Relaxed surfaces of UCo2 (Fd-3m)

Miller indices refer to the conventional cell with roughly a = 6.8 Å. A slab's termination, or an adsorbate's site, needn't be the most stable one. Unless it was free, the lattice is the bulk crystal's, which may come from another functional.

A (310) slab (40 Co and 20 U atoms, net moment 3.9 μB), relaxed in PBEsol:
60
Lattice="6.8144 0 0 0 10.7744 0 0 0 26.1944" pbc="T T F"
Co 2.925 3.978 7.844
Co 2.28 6.337 8.365
U 2.703 8.575 8.353
U 1.06 3.35 8.459
Co 0.808 0.283 8.597
Co 3.694 1.858 8.809
Co 0.438 8.135 8.772
U 5.547 0.819 8.913
U 4.725 6.168 9.02
Co 5.075 3.856 9.155
Co 4.915 8.687 9.201
Co 0.024 5.518 9.709
Co 3.171 10.445 9.654
Co 1.797 1.572 10.429
Co 1.659 7.016 10.535
U 2.633 4.408 10.591
Co 0.069 3.202 10.666
U 0.767 9.646 10.678
Co 3.466 8.544 11.089
Co 5.127 10.271 11.271
U 4.206 2.131 11.514
Co 5.169 4.73 11.456
U 5.958 7.458 11.56
Co 6.716 1.158 11.923
Co 3.436 6.369 11.942
U 2.595 0.051 12.589
Co 1.633 2.729 12.596
U 0.825 5.31 12.565
Co 1.767 8.018 12.683
Co 0.022 9.73 13.032
Co 3.429 4.276 13.162
Co 5.174 5.988 13.511
Co 5.04 0.504 13.598
U 6.002 3.181 13.605
U 4.232 8.696 13.629
Co 3.309 2.074 14.271
Co 0.028 7.637 14.253
U 2.551 6.549 14.634
U 0.798 1.101 14.681
Co 1.762 9.277 14.738
Co 1.719 3.736 14.923
Co 0.059 5.463 15.105
Co 3.476 0.031 15.529
U 4.174 4.361 15.517
U 6.041 9.599 15.603
Co 5.066 6.991 15.66
Co 5.204 1.661 15.766
Co 6.579 3.562 16.54
Co 3.431 8.489 16.485
Co 1.507 5.32 16.993
Co 1.668 10.151 17.039
U 1.317 7.839 17.175
U 2.139 2.413 17.282
Co 0.287 1.374 17.386
Co 3.845 5.872 17.423
Co 4.215 2.949 17.598
U 4.467 10.657 17.736
U 6.11 5.432 17.841
Co 5.687 7.669 17.83
Co 6.332 10.029 18.351

A (110) slab (40 Co and 20 U atoms, net moment 6.6 μB), relaxed in PBEsol:
60
Lattice="6.8144 0 0 0 9.637 0 0 0 27.4662" pbc="T T F"
Co 2.404 5.812 8.046
Co 4.376 8.346 7.971
U 2.251 8.355 8.669
Co 0.397 4.478 8.83
U 4.527 5.715 8.765
Co 6.425 6.827 8.762
Co 0.33 9.243 8.845
Co 6.458 2.054 8.921
U 4.593 1.037 9.007
U 2.229 3.355 9.093
Co 1.849 1.266 9.864
Co 4.991 3.765 9.886
Co 1.569 6.096 10.231
Co 5.207 8.378 10.16
Co 3.503 2.342 11.249
Co 3.384 9.545 11.176
Co 3.274 4.725 11.323
Co 3.478 7.119 11.271
U 6.048 1.091 11.417
U 5.938 6.033 11.423
U 0.919 8.328 11.385
U 0.717 3.603 11.47
Co 1.684 1.188 12.381
Co 5.122 3.647 12.48
Co 5.076 8.415 12.537
Co 1.754 6.031 12.64
U 4.186 1.183 13.648
Co 6.814 2.399 13.702
U 2.64 3.614 13.733
U 2.609 8.432 13.733
Co 0.004 9.628 13.7
Co 6.814 4.829 13.765
U 4.186 6.045 13.818
Co 0.004 7.236 13.766
Co 1.754 1.197 14.826
Co 5.076 8.45 14.929
Co 5.122 3.581 14.986
Co 1.684 6.039 15.085
U 5.938 1.195 16.043
U 0.717 3.625 15.996
U 6.048 6.136 16.049
Co 3.274 2.503 16.144
U 0.919 8.536 16.081
Co 3.478 0.109 16.196
Co 3.503 4.886 16.217
Co 3.384 7.32 16.291
Co 1.569 1.132 17.235
Co 5.207 8.487 17.306
Co 4.991 3.463 17.58
Co 1.849 5.961 17.602
U 2.229 3.873 18.374
Co 6.458 5.174 18.545
U 4.593 6.191 18.459
Co 0.397 2.75 18.636
Co 0.33 7.622 18.622
Co 6.425 0.4 18.704
U 4.527 1.513 18.701
U 2.251 8.51 18.797
Co 2.404 1.416 19.42
Co 4.376 8.519 19.496

A (100) slab (24 Co and 12 U atoms, net moment 4.7 μB), relaxed in PBEsol:
36
Lattice="6.8144 0 0 0 6.8144 0 0 0 25.6415" pbc="T T F"
U 0.852 5.963 7.879
Co 0.511 1.365 8.503
Co 1.193 3.745 8.503
Co 3.077 5.665 8.622
Co 5.441 6.26 8.622
U 2.821 1.142 9.249
U 5.697 3.969 9.249
Co 5.179 1.733 10.04
Co 3.339 3.378 10.04
Co 0.041 0.063 10.432
Co 1.662 5.048 10.432
U 0.852 2.555 11.223
U 4.259 5.963 11.281
Co 3.459 1.66 11.864
Co 5.059 3.451 11.864
Co 6.746 5.149 12.029
Co 1.772 6.776 12.029
U 5.952 0.852 12.821
U 2.566 4.259 12.821
Co 1.772 1.742 13.613
Co 6.746 3.369 13.613
Co 3.459 0.043 13.778
Co 5.059 5.067 13.778
U 4.259 2.555 14.361
U 0.852 5.963 14.419
Co 0.041 1.641 15.21
Co 1.662 3.47 15.21
Co 3.339 5.14 15.601
Co 5.179 6.785 15.601
U 2.821 0.562 16.393
U 5.697 4.549 16.393
Co 5.441 2.258 17.019
Co 3.077 2.853 17.019
Co 0.511 0.338 17.138
Co 1.193 4.773 17.138
U 0.852 2.555 17.762

A (311) slab (40 Co and 20 U atoms, net moment 9.5 μB), relaxed in PBEsol with the first 18 atoms held:
60
Lattice="8.3459 0 0 2.782 9.2267 0 0 0 25.693" pbc="T T F"
U 0.695 1.048 11.049
U 2.086 5.662 11.049
Co 4.868 2.307 11.819
Co 6.259 6.92 11.819
U 9.041 3.565 12.59
U 10.432 8.178 12.59
Co 2.782 1.678 12.847
Co 6.955 1.678 12.847
Co 3.477 3.984 12.847
Co 4.173 6.291 12.847
Co 8.346 6.291 12.847
Co 4.868 8.598 12.847
U 6.259 4.404 13.103
U 7.65 9.017 13.103
Co 0.695 1.048 13.874
Co 2.086 5.662 13.874
U 4.868 2.307 14.644
U 6.259 6.92 14.644
Co 5.1 5.183 8.278
U 9.157 5.944 8.503
U 7.459 1.357 8.592
Co 7.353 4.745 8.551
U 6.106 7.387 8.646
Co 3.105 3.784 8.684
Co 4.303 8.523 8.658
Co 3.102 6.31 8.822
Co 8.057 8.599 8.755
U 4.603 2.209 8.868
Co 1.8 1.654 8.964
Co 10.365 8.301 9.584
Co 9.102 3.617 9.744
U 3.467 0.243 10.634
Co 6.921 2.905 10.626
U 5.011 4.849 10.614
Co 6.161 0.628 10.732
Co 2.775 2.941 10.836
Co 7.662 5.219 10.843
Co 4.096 7.549 10.805
Co 8.396 7.491 10.812
Co 7.639 2.75 14.85
Co 2.858 0.42 14.888
Co 6.905 0.478 14.881
Co 4.18 5.027 14.857
Co 9.14 7.34 14.961
U 1.943 3.12 15.079
Co 8.38 5.063 15.067
U 3.488 7.726 15.059
Co 6.199 4.351 15.949
Co 7.718 8.894 16.109
Co 5.155 6.315 16.729
U 2.351 5.76 16.825
Co 3.853 1.658 16.871
Co 10.026 8.596 16.938
U 0.849 0.581 17.047
Co 3.85 4.185 17.009
Co 5.434 8.672 17.035
Co 7.948 3.224 17.142
U 7.842 6.612 17.101
U 6.144 2.024 17.19
Co 1.855 2.785 17.415

A (531) slab (36 Co and 18 U atoms, net moment 6.5 μB), relaxed in PBEsol with the first 18 atoms held:
54
Lattice="8.3459 0 0 -1.391 8.2291 0 0 0 25.3546" pbc="T T F"
Co 0.695 2.234 11.166
Co 4.868 2.234 11.166
Co 0 6.348 11.166
U 2.782 6.113 11.597
Co 2.782 3.292 11.741
U 2.782 0.47 11.885
Co 5.564 0.235 12.317
Co 0.695 4.35 12.317
Co 4.868 4.35 12.317
U 0 0 12.749
Co 6.955 5.408 12.893
U 6.955 2.586 13.037
Co 1.391 2.351 13.469
Co 0.695 6.466 13.469
Co 4.868 6.466 13.469
U 4.173 2.116 13.901
Co 2.782 7.524 14.045
U 2.782 4.702 14.189
Co 5.056 0.237 7.788
Co 3.406 3.416 7.967
Co -0.258 4.272 8.046
Co 5.595 4.722 8.303
U 5.744 7.802 8.252
U 5.781 2.551 8.613
U 2.348 1.63 8.713
Co 3.289 6.092 8.739
Co -0.972 6.489 8.69
Co 0.156 2.081 8.858
U 1.462 4.927 9.02
Co 1.382 7.77 9.101
Co 4.903 0.004 10.072
Co 0.669 0.115 10.126
Co 4.068 4.246 10.083
Co 6.925 1.196 10.527
U 7.065 4.056 10.622
U 5.456 6.46 10.805
Co 2.078 0.335 14.634
Co 5.54 4.435 14.613
Co 6.214 0.324 14.728
U -0.059 4.267 14.928
Co -0.066 1.486 15.131
U 6.854 6.895 15.171
Co 1.549 6.636 15.873
Co 6.174 2.556 15.97
Co 1.989 2.258 16.073
Co 3.874 3.607 16.179
U 3.949 6.311 16.45
U 4.413 0.708 16.57
Co 1.244 4.426 16.82
Co 5.687 5.099 16.875
Co 7.291 0.523 17.049
U 1.799 0.288 17.195
Co -0.497 6.271 17.171
U -0.414 2.718 17.495

A (221) slab (36 Co and 18 U atoms, net moment 7.2 μB), relaxed in PBEsol:
54
Lattice="4.8185 0 0 0 14.4554 0 0 0 25.6415" pbc="T T F"
Co 0.075 3.351 8.069
Co 1.537 5.231 8.373
Co 0.907 12.616 8.405
U 1.186 9.561 8.461
U 1.564 0.757 8.655
Co 0.321 7.624 8.663
U 3.537 4.829 8.809
U 3.639 13.349 8.841
Co 2.706 7.184 9.09
Co 3.531 1.754 9.225
Co 3.653 9.231 9.667
Co 2.27 11.132 9.895
Co 4.661 11.334 10.158
U 1.128 3.222 10.383
Co 0.957 6.141 10.48
Co 1.311 13.215 10.605
Co 0.032 0.759 10.996
Co 2.463 0.743 11.144
U 1.138 8.887 11.186
Co 3.592 2.85 11.418
U 3.555 7.133 11.385
Co 3.455 10.147 11.877
Co 2.316 4.801 12.014
U 3.61 12.887 12.01
Co 4.692 4.838 12.149
U 1.162 11.316 12.62
Co 1.153 6.826 12.821
Co 1.143 14.054 12.821
U 1.162 2.337 13.022
Co 4.692 8.814 13.492
U 3.61 0.765 13.632
Co 2.316 8.851 13.627
Co 3.455 3.506 13.765
Co 3.592 10.803 14.224
U 3.555 6.519 14.256
U 1.138 4.765 14.456
Co 2.463 12.91 14.498
Co 0.032 12.893 14.646
Co 1.311 0.437 15.036
Co 0.957 7.511 15.161
U 1.128 10.43 15.259
Co 4.661 2.318 15.484
Co 2.27 2.52 15.747
Co 3.653 4.421 15.975
Co 3.531 11.898 16.416
Co 2.706 6.468 16.552
U 3.639 0.303 16.8
U 3.537 8.823 16.833
Co 0.321 6.028 16.978
U 1.564 12.896 16.986
Co 0.907 1.036 17.237
U 1.186 4.091 17.181
Co 1.537 8.421 17.268
Co 0.075 10.302 17.573

A (310) slab (40 Co and 20 U atoms, net moment 5.5 μB), relaxed in PBEsol with the first 24 atoms held:
60
Lattice="6.8144 0 0 0 10.7744 0 0 0 25.6557" pbc="T T F"
U 5.963 1.077 10.942
Co 5.111 3.771 10.942
U 4.259 6.465 10.942
Co 5.111 9.158 10.942
Co 3.407 0 11.481
Co 0 5.387 11.481
Co 1.704 1.616 12.02
U 2.555 4.31 12.02
Co 1.704 7.003 12.02
U 0.852 9.697 12.02
Co 0 3.232 12.559
Co 3.407 8.62 12.559
U 4.259 2.155 13.097
Co 5.111 4.849 13.097
U 5.963 7.542 13.097
Co 5.111 10.236 13.097
Co 0 1.077 13.636
Co 3.407 6.465 13.636
U 2.555 0 14.175
Co 1.704 2.694 14.175
U 0.852 5.387 14.175
Co 1.704 8.081 14.175
Co 3.407 4.31 14.713
Co 0 9.697 14.713
Co 1.127 4.912 7.944
Co 2.28 10.3 7.944
U 2.302 2.303 8.028
U 1.105 7.69 8.028
Co 0.433 1.193 8.086
Co 2.974 6.58 8.086
U 5.829 4.978 8.564
U 4.393 10.365 8.564
Co 5.135 2.358 8.852
Co 5.087 7.745 8.852
Co 3.467 4.224 9.043
Co 6.754 9.611 9.043
Co 1.593 0.416 10.008
Co 1.815 5.803 10.008
U 0.75 3.212 10.058
U 2.658 8.599 10.058
Co 3.335 2.129 10.389
Co 0.072 7.517 10.389
U 6.099 3.143 15.127
U 4.122 8.531 15.127
Co 5.072 0.508 15.196
Co 5.15 5.895 15.196
Co 3.635 2.274 15.968
Co 6.587 7.661 15.968
Co 1.991 3.974 16.523
Co 1.416 9.361 16.523
Co 3.29 0.032 16.84
Co 0.117 5.419 16.84
U 1.449 1.266 16.866
U 1.958 6.653 16.866
U 4.227 4.313 17.267
U 5.994 9.7 17.267
Co 0.04 2.947 17.44
Co 3.367 8.334 17.44
Co 5.469 0.996 17.454
Co 4.752 6.383 17.454

A (111) slab (12 Co and 6 U atoms, net moment 4.1 μB), relaxed in PBEsol with the first 6 atoms held:
18
Lattice="4.8185 0 0 -2.4092 4.1729 0 0 0 25.7475" pbc="T T F"
Co 0 1.391 11.644
Co 2.409 1.391 11.644
Co 1.205 3.477 11.644
U -1.205 3.477 13.12
Co 3.614 0.695 13.611
U 1.205 2.086 14.103
Co 1.205 0.685 7.88
Co -0.009 2.787 7.88
Co 2.418 2.787 7.88
U 3.614 0.695 8.485
Co 1.205 2.086 9.722
U -1.205 3.477 10.367
Co -1.205 2.09 15.566
Co -2.406 4.171 15.566
Co -0.003 4.171 15.566
U 1.205 2.086 17.231
Co -1.205 3.477 17.516
U 3.614 0.695 17.892

A (110) slab (20 Co and 10 U atoms, net moment 3.6 μB), relaxed in PBEsol with the first 12 atoms held:
30
Lattice="4.8185 0 0 0 6.8144 0 0 0 26.2616" pbc="T T F"
U 1.205 0.852 11.324
Co 0 3.407 11.324
Co 2.409 3.407 11.324
U 3.614 5.963 11.324
Co 3.614 1.704 12.528
Co 1.205 5.111 12.528
Co 0 0 13.733
Co 2.409 0 13.733
U 1.205 2.555 13.733
U 3.614 4.259 13.733
Co 3.614 1.704 14.938
Co 1.205 5.111 14.938
Co 3.211 2.072 7.92
Co 0.802 4.742 7.92
Co 0.14 0.326 8.707
U 1.193 2.231 8.697
U 3.602 4.583 8.697
Co 2.55 6.488 8.707
Co 3.543 1.627 10.168
Co 1.134 5.187 10.168
U 1.267 0.786 15.988
U 3.677 6.028 15.988
Co 0.071 3.347 16.128
Co 2.48 3.468 16.128
Co 3.555 1.871 17.559
Co 1.146 4.943 17.559
U 1.447 2.262 18.378
U 3.856 4.553 18.378
Co 0.411 0.354 18.455
Co 2.82 6.46 18.455

A (221) slab (36 Co and 18 U atoms, net moment 9.6 μB), relaxed in PBEsol with the first 21 atoms held:
54
Lattice="4.8185 0 0 0 14.4554 0 0 0 25.3576" pbc="T T F"
U 1.205 8.834 10.833
Co 0 0.803 11.117
Co 2.409 0.803 11.117
U 3.614 7.228 11.401
Co 3.614 2.811 11.685
Co 3.614 10.038 11.685
U 3.614 12.849 11.969
Co 0 4.818 12.253
Co 2.409 4.818 12.253
U 1.205 11.243 12.537
Co 1.205 6.826 12.821
Co 1.205 14.054 12.821
U 1.205 2.409 13.105
Co 0 8.834 13.389
Co 2.409 8.834 13.389
U 3.614 0.803 13.673
Co 3.614 3.614 13.956
Co 3.614 10.842 13.956
U 3.614 6.425 14.24
Co 0 12.849 14.524
Co 2.409 12.849 14.524
Co 2.415 3.096 8.339
Co 4.813 3.096 8.339
U 1.205 9.619 8.319
Co 1.205 12.781 8.348
Co 1.205 5.189 8.389
U 1.205 0.728 8.582
U 3.614 5.158 8.83
Co 2.417 7.259 8.829
Co 4.811 7.259 8.829
U 3.614 13.092 8.816
Co 3.614 1.202 9.122
Co 3.614 9.267 9.348
Co 2.419 11.265 9.924
Co 4.809 11.265 9.924
U 1.205 3.232 10.475
Co 1.205 6.054 10.526
Co 1.205 13.235 10.613
U 1.205 4.829 14.627
Co 1.205 0.439 15.006
Co 1.205 7.647 15.066
U 1.205 10.372 15.411
Co 2.413 2.416 15.727
Co 4.815 2.416 15.727
Co 3.614 4.434 16.241
U 3.614 9.048 16.175
Co 3.614 11.674 16.222
U 3.614 0.202 16.64
Co 2.428 6.481 16.678
Co 4.8 6.481 16.678
U 1.205 12.743 16.865
Co 1.205 0.891 17.248
U 1.205 4.227 17.205
Co 1.205 8.562 17.153

A (211) slab (32 Co and 16 U atoms, net moment 9.1 μB), relaxed in PBEsol with the first 18 atoms held:
48
Lattice="4.8185 0 0 0 11.8028 0 0 0 25.8523" pbc="T T F"
Co 1.205 3.934 11.187
U 1.205 8.36 11.187
Co 3.614 9.836 11.187
U 1.205 11.311 11.187
Co 0 1.967 11.883
Co 2.409 1.967 11.883
Co 3.614 0 12.578
U 3.614 4.426 12.578
Co 1.205 5.901 12.578
U 3.614 7.377 12.578
Co 0 9.836 13.274
Co 2.409 9.836 13.274
U 1.205 0.492 13.969
Co 3.614 1.967 13.969
U 1.205 3.442 13.969
Co 1.205 7.869 13.969
Co 0 5.901 14.665
Co 2.409 5.901 14.665
Co 2.41 2.62 7.945
Co 4.817 2.62 7.945
U 1.205 4.644 8.214
Co 1.205 0.201 8.404
Co 3.614 5.708 8.45
U 1.205 7.477 8.507
Co 0.009 9.93 9.096
Co 2.401 9.93 9.096
U 3.614 0.309 9.323
Co 3.614 7.86 9.625
Co 1.205 1.957 9.848
U 3.614 3.416 10.018
Co 0.004 5.929 10.499
Co 2.405 5.929 10.499
U 3.614 11.316 15.215
Co 3.614 3.917 15.275
U 3.614 8.353 15.277
Co 1.205 9.814 15.386
Co 2.412 1.983 16.023
Co 4.816 1.983 16.023
Co 1.205 0.093 16.789
U 1.205 4.484 16.844
Co 3.614 5.745 16.786
U 1.205 7.131 17.049
Co 2.418 9.942 17.399
Co 4.81 9.942 17.399
Co 3.614 7.901 17.603
U 3.614 0.18 17.916
U 3.614 3.4 17.95
Co 1.205 2.153 18.052
